Relaxed structures: P6/mmm LaCu2(0001) on P2/c YTaO4(001)

7 cells of LaCu2(0001) on 4 of YTaO4(001), with [1-540] along [010]; the film is strained by +4.1% and −4.1% in the plane and +0.5% along its normal. The learned potential PET-MAD placed the film on the substrate, for up to three pairs of terminations. DFT then relaxed up to 6 Å on each side of the interface, with the rest of the substrate held and the rest of the film rigid, and the same atoms of each slab alone.

The interface (42 Cu, 21 La, 112 O, 28 Ta and 28 Y atoms), relaxed in r2SCAN+rVV10:
231
Lattice="0 10.8633 0 -10.2164 -5.4317 0 0 0 43.2" pbc="T T F"
O -10.015 -2.713 6.982
O -10.015 2.719 6.982
O -4.907 2.719 6.982
O -4.907 8.15 6.982
O -6.91 0.319 7.153
O -1.802 0.319 7.153
O -6.91 5.75 7.153
O -1.802 5.75 7.153
Ta -5.808 1.507 8.029
Ta -0.699 1.507 8.029
Ta -5.808 6.939 8.029
Ta -0.699 6.939 8.029
Y -8.386 -1.292 8.072
Y -3.278 -1.292 8.072
Y -8.386 4.14 8.072
Y -3.278 4.14 8.072
O -9.596 -5.057 8.781
O -9.596 0.375 8.781
O -4.487 0.375 8.781
O -4.487 5.806 8.781
O -7.123 -2.961 9.121
O -7.123 2.471 9.121
O -2.015 2.471 9.121
O -2.015 7.902 9.121
O -9.77 -2.44 9.592
O -4.662 -2.44 9.592
O -9.77 2.992 9.592
O -4.662 2.992 9.592
O -7.175 -0.398 9.846
O -2.067 -0.398 9.846
O -7.175 5.033 9.846
O -2.067 5.033 9.846
Y -8.571 -4.14 10.672
Ta -6.002 -1.612 10.683
Y -8.571 1.291 10.672
Y -3.463 1.291 10.672
Ta -6.002 3.819 10.683
Ta -0.894 3.819 10.683
Y -3.463 6.723 10.672
Ta -0.894 9.251 10.683
O -9.968 -0.388 11.49
O -4.86 -0.388 11.49
O -9.968 5.043 11.49
O -4.86 5.043 11.49
O -7.348 -2.399 11.897
O -7.348 3.033 11.897
O -2.24 3.033 11.897
O -2.24 8.465 11.897
O -10.082 -3.012 12.108
O -10.082 2.419 12.108
O -4.973 2.419 12.108
O -4.973 7.851 12.108
O -7.491 0.444 12.525
O -2.383 0.444 12.525
O -7.491 5.876 12.525
O -2.383 5.876 12.525
Y -8.863 -1.271 13.317
Y -3.755 -1.271 13.317
Ta -6.309 1.658 13.317
Ta -1.201 1.658 13.317
Y -8.863 4.161 13.317
Y -3.755 4.16 13.317
Ta -6.309 7.089 13.317
Ta -1.201 7.089 13.317
O -5.127 0.444 14.11
O -0.019 0.444 14.11
O -5.127 5.876 14.11
O -0.019 5.876 14.11
O -7.64 -3.053 14.592
O -7.64 2.379 14.592
O -2.532 2.379 14.592
O -2.532 7.81 14.592
O -5.279 -2.378 14.671
O -5.279 3.053 14.671
O -0.17 3.053 14.671
O -0.17 8.485 14.671
O -7.791 -0.444 15.154
O -2.683 -0.444 15.154
O -7.791 4.988 15.154
O -2.683 4.988 15.154
Y -9.164 -4.16 15.946
Ta -6.61 -1.658 15.946
Y -9.164 1.271 15.946
Y -4.056 1.271 15.946
Ta -6.61 3.774 15.946
Ta -1.502 3.774 15.946
Y -4.056 6.703 15.946
Ta -1.502 9.206 15.946
O -5.428 -0.444 16.739
O -5.428 4.988 16.739
O -0.32 4.988 16.739
O -0.32 10.419 16.739
O -7.941 -2.378 17.221
O -7.941 3.053 17.221
O -2.833 3.053 17.221
O -2.833 8.485 17.221
O -5.579 2.378 17.301
O -0.471 2.378 17.301
O -5.579 7.81 17.301
O -0.471 7.81 17.301
O -8.092 0.444 17.783
O -2.984 0.444 17.783
O -8.092 5.876 17.783
O -2.984 5.876 17.783
Y -9.465 -1.271 18.576
Y -4.356 -1.271 18.576
Ta -6.91 1.658 18.576
Ta -1.802 1.658 18.576
Y -9.465 4.16 18.576
Y -4.356 4.161 18.576
Ta -6.91 7.089 18.576
Ta -1.802 7.089 18.576
O -5.729 0.444 19.368
O -0.621 0.444 19.368
O -5.729 5.876 19.368
O -0.621 5.876 19.368
O -8.239 -3.031 19.82
O -8.252 2.405 19.799
O -3.126 2.401 19.826
O -3.149 7.844 19.783
O -0.766 8.472 19.94
O -5.867 -2.386 19.963
O -5.863 3.023 19.98
O -0.752 3.067 19.973
O -8.377 -0.425 20.432
O -3.295 -0.402 20.433
O -8.387 5.017 20.411
O -3.283 5.017 20.414
Y -9.741 -4.148 21.234
Ta -7.191 -1.637 21.218
Y -9.717 1.271 21.231
Ta -7.226 3.787 21.189
Ta -2.104 3.805 21.198
Y -4.67 6.715 21.198
Ta -2.117 9.216 21.166
Y -4.636 1.276 21.277
O -6.025 -0.416 22.038
O -0.974 -0.401 21.981
O -6.065 5.014 21.992
O -1.043 5.106 22.082
O -8.534 2.987 22.346
O -3.433 8.391 22.306
O -8.507 -2.442 22.401
O -3.419 3.01 22.386
O -1.005 2.479 22.638
O -0.979 7.865 22.621
O -6.1 -3.002 22.663
O -6.136 2.421 22.744
O -3.7 5.86 23.128
O -8.734 0.367 23.18
O -8.784 5.887 23.178
O -3.694 0.503 23.342
Y -10.044 4.207 23.745
Ta -2.28 6.922 23.708
Y -10.016 -1.34 23.813
Y -4.863 -1.311 23.816
Y -4.96 4.126 23.79
Ta -7.42 -3.764 23.876
Ta -7.478 1.608 23.915
Ta -2.311 1.747 23.905
O -1.209 0.395 24.659
O -6.42 5.695 24.653
O -6.445 0.231 24.803
O -8.864 2.606 24.823
O -1.295 5.735 24.762
O -2.946 8.257 24.818
O -8.698 -2.829 25.029
O -3.548 2.789 25.023
La -7.402 -1.407 26.662
La -0.15 1.235 26.657
La -4.924 1.633 26.673
La -2.017 4.458 26.702
La -6.166 5.647 26.998
La -8.993 2.527 27.091
La -3.127 8.596 27.108
Cu -9.511 0.11 28.582
Cu -2.752 0.207 28.588
Cu -10.046 -2.171 28.674
Cu -5.125 -0.573 28.703
Cu -2.215 2.493 28.735
Cu -4.238 3.917 28.71
Cu -8.576 4.922 28.72
Cu -1.238 7.06 28.735
Cu -0.751 9.591 28.655
Cu -8.017 -3.575 28.762
Cu -5.593 -2.943 28.812
Cu -7.129 0.885 28.757
Cu -6.63 3.293 28.809
Cu -3.655 6.282 28.751
La -0.284 0.987 30.644
La -4.669 1.723 30.645
La -7.56 -1.342 30.661
La -9.058 2.534 30.685
La -1.719 4.831 30.668
La -6.104 5.628 30.711
La -3.145 8.733 30.686
Cu -8.027 -3.651 32.606
Cu -5.626 -2.922 32.603
Cu -10.004 -2.147 32.603
Cu -5.108 -0.547 32.606
Cu -9.486 0.229 32.606
Cu -2.707 0.181 32.603
Cu -7.085 0.957 32.603
Cu -2.189 2.557 32.606
Cu -6.567 3.333 32.606
Cu -4.166 4.061 32.603
Cu -8.545 4.837 32.603
Cu -3.648 6.437 32.606
Cu -1.247 7.165 32.603
Cu -0.729 9.541 32.606
La -7.549 -1.345 34.539
La -0.252 0.983 34.539
La -4.63 1.759 34.539
La -9.009 2.535 34.539
La -1.711 4.863 34.539
La -6.09 5.639 34.539
La -3.171 8.742 34.539
Cu -8.019 -3.643 36.31
Cu -5.623 -2.922 36.316
Cu -10.001 -2.146 36.316
Cu -5.1 -0.539 36.31
Cu -9.478 0.237 36.31
Cu -2.704 0.182 36.316
Cu -7.082 0.958 36.316
Cu -2.181 2.565 36.31
Cu -6.559 3.341 36.31
Cu -4.163 4.062 36.316
Cu -8.542 4.838 36.316
Cu -3.64 6.445 36.31
Cu -1.244 7.166 36.316
Cu -0.721 9.549 36.31

The strained slab of P6/mmm LaCu2(0001) alone (42 Cu and 21 La atoms), relaxed in r2SCAN+rVV10:
63
Lattice="0 10.8633 0 -10.2164 -5.4317 0 0 0 22.4" pbc="T T F"
La -7.524 -1.365 6.544
La -0.226 0.963 6.544
La -4.605 1.739 6.544
La -8.983 2.514 6.544
La -1.686 4.842 6.544
La -6.064 5.618 6.544
La -3.145 8.722 6.544
Cu -7.989 -3.666 8.222
Cu -5.596 -2.942 8.221
Cu -9.975 -2.166 8.221
Cu -5.07 -0.563 8.222
Cu -9.449 0.213 8.222
Cu -2.678 0.162 8.221
Cu -7.056 0.938 8.221
Cu -2.151 2.541 8.222
Cu -6.53 3.317 8.222
Cu -4.137 4.042 8.221
Cu -8.515 4.818 8.221
Cu -3.611 6.421 8.222
Cu -1.218 7.146 8.221
Cu -0.692 9.525 8.222
La -7.524 -1.363 10.183
La -0.226 0.964 10.183
La -4.605 1.74 10.183
La -8.983 2.516 10.183
La -1.686 4.844 10.183
La -6.064 5.62 10.183
La -3.145 8.724 10.183
Cu -7.99 -3.664 12.103
Cu -5.589 -2.936 12.1
Cu -9.967 -2.16 12.1
Cu -5.071 -0.56 12.103
Cu -9.449 0.216 12.103
Cu -2.67 0.168 12.1
Cu -7.048 0.944 12.1
Cu -2.152 2.544 12.103
Cu -6.53 3.319 12.103
Cu -4.129 4.047 12.1
Cu -8.508 4.823 12.1
Cu -3.611 6.423 12.103
Cu -1.21 7.151 12.1
Cu -0.692 9.527 12.103
La -7.512 -1.359 14.036
La -0.215 0.969 14.036
La -4.593 1.745 14.036
La -8.972 2.521 14.036
La -1.674 4.849 14.036
La -6.053 5.625 14.036
La -3.134 8.729 14.036
Cu -7.982 -3.656 15.807
Cu -5.586 -2.935 15.812
Cu -9.964 -2.159 15.812
Cu -5.063 -0.552 15.807
Cu -9.441 0.223 15.807
Cu -2.667 0.169 15.812
Cu -7.045 0.945 15.812
Cu -2.144 2.551 15.807
Cu -6.522 3.327 15.807
Cu -4.126 4.048 15.812
Cu -8.505 4.824 15.812
Cu -3.603 6.431 15.807
Cu -1.207 7.152 15.812
Cu -0.684 9.535 15.807

The interface (42 Cu, 21 La, 112 O, 28 Ta and 28 Y atoms), relaxed in r2SCAN+rVV10:
231
Lattice="0 10.8633 0 -10.2164 -5.4317 0 0 0 43.2" pbc="T T F"
O -10.015 -2.713 7.004
O -10.015 2.719 7.004
O -4.907 2.719 7.004
O -4.907 8.15 7.004
O -6.91 0.319 7.175
O -1.802 0.319 7.175
O -6.91 5.75 7.175
O -1.802 5.75 7.175
Y -8.386 -1.292 8.094
Y -3.278 -1.292 8.094
Ta -5.808 1.507 8.051
Ta -0.699 1.507 8.051
Y -8.386 4.14 8.094
Y -3.278 4.14 8.094
Ta -5.808 6.939 8.051
Ta -0.699 6.939 8.051
O -9.596 -5.057 8.803
O -9.596 0.375 8.803
O -4.487 0.375 8.803
O -4.487 5.806 8.803
O -7.123 -2.961 9.143
O -7.123 2.471 9.143
O -2.015 2.471 9.143
O -2.015 7.902 9.143
O -9.77 -2.44 9.614
O -4.662 -2.44 9.614
O -9.77 2.992 9.614
O -4.662 2.992 9.614
O -7.175 -0.398 9.868
O -2.067 -0.398 9.868
O -7.175 5.033 9.868
O -2.067 5.033 9.868
Y -8.571 -4.14 10.694
Ta -6.002 -1.612 10.705
Y -8.571 1.291 10.694
Y -3.463 1.291 10.694
Ta -6.002 3.819 10.705
Ta -0.894 3.819 10.705
Y -3.463 6.723 10.694
Ta -0.894 9.251 10.705
O -9.968 -0.388 11.512
O -4.86 -0.388 11.512
O -9.968 5.043 11.512
O -4.86 5.043 11.512
O -7.348 -2.399 11.919
O -7.348 3.033 11.919
O -2.24 3.033 11.919
O -2.24 8.465 11.919
O -10.082 -3.012 12.13
O -10.082 2.419 12.13
O -4.973 2.419 12.13
O -4.973 7.851 12.13
O -7.491 0.444 12.546
O -2.383 0.444 12.546
O -7.491 5.876 12.546
O -2.383 5.876 12.546
Y -8.863 -1.271 13.339
Y -3.755 -1.271 13.339
Ta -6.309 1.658 13.339
Ta -1.201 1.658 13.339
Y -8.863 4.161 13.339
Y -3.755 4.16 13.339
Ta -6.309 7.089 13.339
Ta -1.201 7.089 13.339
O -5.127 0.444 14.132
O -0.019 0.444 14.132
O -5.127 5.876 14.132
O -0.019 5.876 14.132
O -7.64 -3.053 14.614
O -7.64 2.379 14.614
O -2.532 2.379 14.614
O -2.532 7.81 14.614
O -5.279 -2.378 14.693
O -5.279 3.053 14.693
O -0.17 3.053 14.693
O -0.17 8.485 14.693
O -7.791 -0.444 15.176
O -2.683 -0.444 15.176
O -7.791 4.988 15.176
O -2.683 4.988 15.176
Y -9.164 -4.16 15.968
Ta -6.61 -1.658 15.968
Y -9.164 1.271 15.968
Y -4.056 1.271 15.968
Ta -6.61 3.774 15.968
Ta -1.502 3.774 15.968
Y -4.056 6.703 15.968
Ta -1.502 9.206 15.968
O -5.428 -0.444 16.761
O -5.428 4.988 16.761
O -0.32 4.988 16.761
O -0.32 10.419 16.761
O -7.941 -2.378 17.243
O -7.941 3.053 17.243
O -2.833 3.053 17.243
O -2.833 8.485 17.243
O -5.579 2.378 17.323
O -0.471 2.378 17.323
O -5.579 7.81 17.323
O -0.471 7.81 17.323
O -8.092 0.444 17.805
O -2.984 0.444 17.805
O -8.092 5.876 17.805
O -2.984 5.876 17.805
Y -9.465 -1.271 18.597
Y -4.356 -1.271 18.597
Ta -6.91 1.658 18.597
Ta -1.802 1.658 18.597
Y -9.465 4.16 18.597
Y -4.356 4.161 18.597
Ta -6.91 7.089 18.597
Ta -1.802 7.089 18.597
O -5.729 0.444 19.39
O -0.621 0.444 19.39
O -5.729 5.876 19.39
O -0.621 5.876 19.39
O -8.242 -3.022 19.813
O -8.247 2.409 19.809
O -3.138 2.407 19.811
O -3.135 7.841 19.815
O -5.863 -2.382 20.019
O -5.866 3.044 20.015
O -0.759 3.049 20.008
O -0.756 8.478 20.024
O -8.374 -0.41 20.435
O -3.263 -0.411 20.435
O -8.368 5.022 20.423
O -3.266 5.021 20.425
Y -9.749 -4.15 21.231
Ta -7.201 -1.613 21.24
Y -9.761 1.282 21.234
Y -4.643 1.28 21.239
Ta -7.206 3.814 21.232
Ta -2.1 3.813 21.231
Y -4.649 6.713 21.237
Ta -2.099 9.246 21.242
O -0.995 -0.362 22.118
O -6.109 -0.348 22.117
O -6.092 5.058 22.105
O -1 5.074 22.103
O -8.51 -2.488 22.342
O -8.512 2.936 22.333
O -3.405 2.936 22.335
O -3.404 8.376 22.348
O -0.936 2.472 22.722
O -6.057 -2.946 22.757
O -6.042 2.46 22.753
O -0.943 7.897 22.777
O -3.632 0.348 23.145
O -8.772 0.36 23.127
O -8.721 5.766 23.105
O -3.642 5.77 23.102
Ta -7.402 -3.933 23.787
Ta -7.392 1.481 23.771
Ta -2.253 1.485 23.777
Ta -2.297 6.903 23.788
Y -9.943 -1.305 23.933
Y -9.918 4.112 23.939
Y -4.82 4.116 23.933
Y -4.818 -1.303 23.959
O -6.338 0.298 24.732
O -1.098 0.388 24.722
O -1.27 5.692 24.739
O -6.258 5.798 24.711
O -8.305 -2.759 24.891
O -8.178 2.737 24.868
O -3.024 2.746 24.872
O -3.208 8.058 24.899
Cu -6.954 0.169 26.731
Cu -0.364 0.342 26.701
Cu -1.138 4.909 26.721
Cu -6.071 6.458 26.723
Cu -8.549 -3.626 26.813
Cu -7.607 2.682 26.837
Cu -3.221 3.449 26.8
Cu -4.09 7.976 26.778
Cu -8.988 -1.223 26.921
Cu -10.017 3.431 27.009
Cu -5.597 4.094 26.973
Cu -1.64 7.302 26.995
Cu -4.585 -0.54 27.051
Cu -2.757 1.041 27.065
La -6.515 -2.144 28.72
La -9.449 0.995 28.7
La -5.181 1.854 28.739
La -0.713 2.642 28.731
La -8.083 5.011 28.734
La -3.678 5.686 28.741
La -2.17 9.585 28.759
Cu -8.51 -3.627 30.745
Cu -9.014 -1.259 30.696
Cu -4.646 -0.482 30.665
Cu -7.044 0.239 30.716
Cu -0.274 0.295 30.732
Cu -2.677 1.027 30.692
Cu -7.574 2.619 30.707
Cu -9.963 3.343 30.663
Cu -3.188 3.395 30.709
Cu -5.6 4.125 30.697
Cu -1.205 4.906 30.717
Cu -1.712 7.272 30.699
Cu -4.114 8.005 30.725
Cu -6.1 6.496 30.752
La -6.574 -2.059 32.617
La -9.493 1.044 32.617
La -5.114 1.82 32.617
La -0.736 2.596 32.617
La -8.033 4.924 32.617
La -3.655 5.7 32.617
La -2.195 9.58 32.617
Cu -8.517 -3.629 34.587
Cu -9.03 -1.263 34.588
Cu -4.652 -0.487 34.588
Cu -7.058 0.251 34.587
Cu -0.273 0.289 34.588
Cu -2.679 1.027 34.587
Cu -7.571 2.617 34.588
Cu -9.977 3.355 34.587
Cu -3.192 3.393 34.588
Cu -5.598 4.131 34.587
Cu -1.22 4.907 34.587
Cu -6.111 6.497 34.588
Cu -1.732 7.272 34.588
Cu -4.139 8.011 34.587
La -6.583 -2.059 36.234
La -9.502 1.045 36.234
La -5.124 1.821 36.234
La -0.745 2.597 36.234
La -8.043 4.925 36.234
La -3.664 5.701 36.234
La -2.205 9.58 36.234

The strained slab of P6/mmm LaCu2(0001) alone (42 Cu and 21 La atoms), relaxed in r2SCAN+rVV10:
63
Lattice="0 10.8633 0 -10.2164 -5.4317 0 0 0 22.4" pbc="T T F"
Cu -8.512 -3.651 6.587
Cu -9.033 -1.269 6.591
Cu -4.655 -0.495 6.588
Cu -7.051 0.229 6.588
Cu -0.278 0.282 6.587
Cu -2.675 1.005 6.586
Cu -7.572 2.612 6.59
Cu -9.97 3.333 6.59
Cu -3.195 3.387 6.583
Cu -5.592 4.109 6.589
Cu -1.213 4.885 6.586
Cu -6.114 6.49 6.587
Cu -1.736 7.266 6.591
Cu -4.132 7.986 6.589
La -6.583 -2.076 8.367
La -9.499 1.028 8.37
La -5.121 1.805 8.365
La -0.749 2.582 8.366
La -8.041 4.91 8.368
La -3.663 5.681 8.367
La -2.207 9.565 8.368
Cu -8.51 -3.65 10.307
Cu -9.027 -1.272 10.303
Cu -4.649 -0.495 10.304
Cu -7.05 0.23 10.305
Cu -0.27 0.281 10.304
Cu -2.673 1.007 10.308
Cu -7.567 2.609 10.305
Cu -9.97 3.335 10.307
Cu -3.189 3.384 10.309
Cu -5.591 4.11 10.307
Cu -1.213 4.886 10.309
Cu -6.108 6.488 10.305
Cu -1.73 7.264 10.305
Cu -4.132 7.989 10.305
La -6.581 -2.077 12.2
La -9.5 1.027 12.2
La -5.122 1.803 12.2
La -0.743 2.579 12.2
La -8.041 4.907 12.2
La -3.662 5.683 12.2
La -2.203 9.563 12.2
Cu -8.525 -3.646 14.17
Cu -9.038 -1.28 14.171
Cu -4.659 -0.504 14.171
Cu -7.065 0.234 14.17
Cu -0.281 0.272 14.171
Cu -2.687 1.01 14.17
Cu -7.578 2.6 14.171
Cu -9.984 3.338 14.17
Cu -3.2 3.376 14.171
Cu -5.606 4.114 14.17
Cu -1.227 4.89 14.17
Cu -6.119 6.479 14.171
Cu -1.74 7.255 14.171
Cu -4.146 7.993 14.17
La -6.591 -2.076 15.817
La -9.51 1.028 15.817
La -5.132 1.804 15.817
La -0.753 2.58 15.817
La -8.051 4.908 15.817
La -3.672 5.684 15.817
La -2.213 9.563 15.817
